Ag2ZnCl4 (I-42m)

Ag2ZnCl4 was derived from Cu2ZnCl4 (I-42m; itself a constructed crystal) by replacing Cu by Ag.

How was it computed?
The geometry is from PBEsol (our DFT code, 420 eV cutoff) under symmetry constraints. Values from the hybrid HSE06 (VASP) and the hybrid HISS+SOC (our DFT code) follow a separate relaxation.

Computing times, on virtual CPUs of a shared AMD EPYC server
Method | k-points | One run
PBEsol (our DFT code) | 7×7×7 | 42 s on 1 CPU
r2SCAN (our DFT code) | 7×7×7 | 36 s on 1 CPU
HSE06 (VASP) | 3×3×3 | not given
HISS+SOC (our DFT code) | 3×3×3 | 2.9 min on 2 CPUs
One run is the wall time to compute the 7-atom cell from scratch, at fixed geometry with those k-points, plus any analysis of its bands, orbitals and charges, which differs between methods. Semilocal runs correct the energies, forces and stresses of HSE06 (VASP) and HISS+SOC (our DFT code) for a coarse k-mesh, and a single run's time leaves them out.

HISS is a doubly range-separated hybrid on PBE, with exact exchange only at middle range. The HSE06 k-mesh is coarse, which can put its gap about 0.05 eV off.

What does the calculation predict?
Property | PBEsol | HSE06 | HISS+SOC
Band gap (eV) | 2.20 | 3.93 | 4.58
Formation energy (eV/atom) | −0.745 | −0.905 | n/a
Volume per atom (Å³) | 26.53 | 29.20 | 29.10
Mean static permittivity | 6.7 | n/a | n/a
Bulk modulus (GPa) | 13 | n/a | 14
Harmonic-mean electron mass (m_e) | 0.357 | 0.398 | 0.409

In PBEsol the gap is direct; the valence edge is mainly Cl p and Ag d; the conduction edge is mainly Ag s. The tight-binding model GFN1-xTB disagrees on the harmonic-mean electron mass, giving 0.846 m_e.

What is known of its stability?
At 0 K, PBEsol finds no imaginary vibration at the zone centre, though r2SCAN in our DFT code finds a vibration that is very soft or unstable.

Where are the atoms?
The crystal is tetragonal (I-42m). Its primitive cell in extended XYZ format, in Å:
7
Lattice="-2.9839 2.9839 5.2143 2.9839 -2.9839 5.2143 2.9839 2.9839 -5.2143" pbc="T T T"
Cl -1.624 1.624 6.41
Cl 1.624 1.624 4.018
Cl 1.624 -1.624 6.41
Cl 1.36 1.36 -1.196
Ag 2.984 0 2.607
Ag 0 2.984 2.607
Zn 0 0 0

Zn has 4 Cl at 2.27 Å; Ag has 4 Cl at 2.55 Å.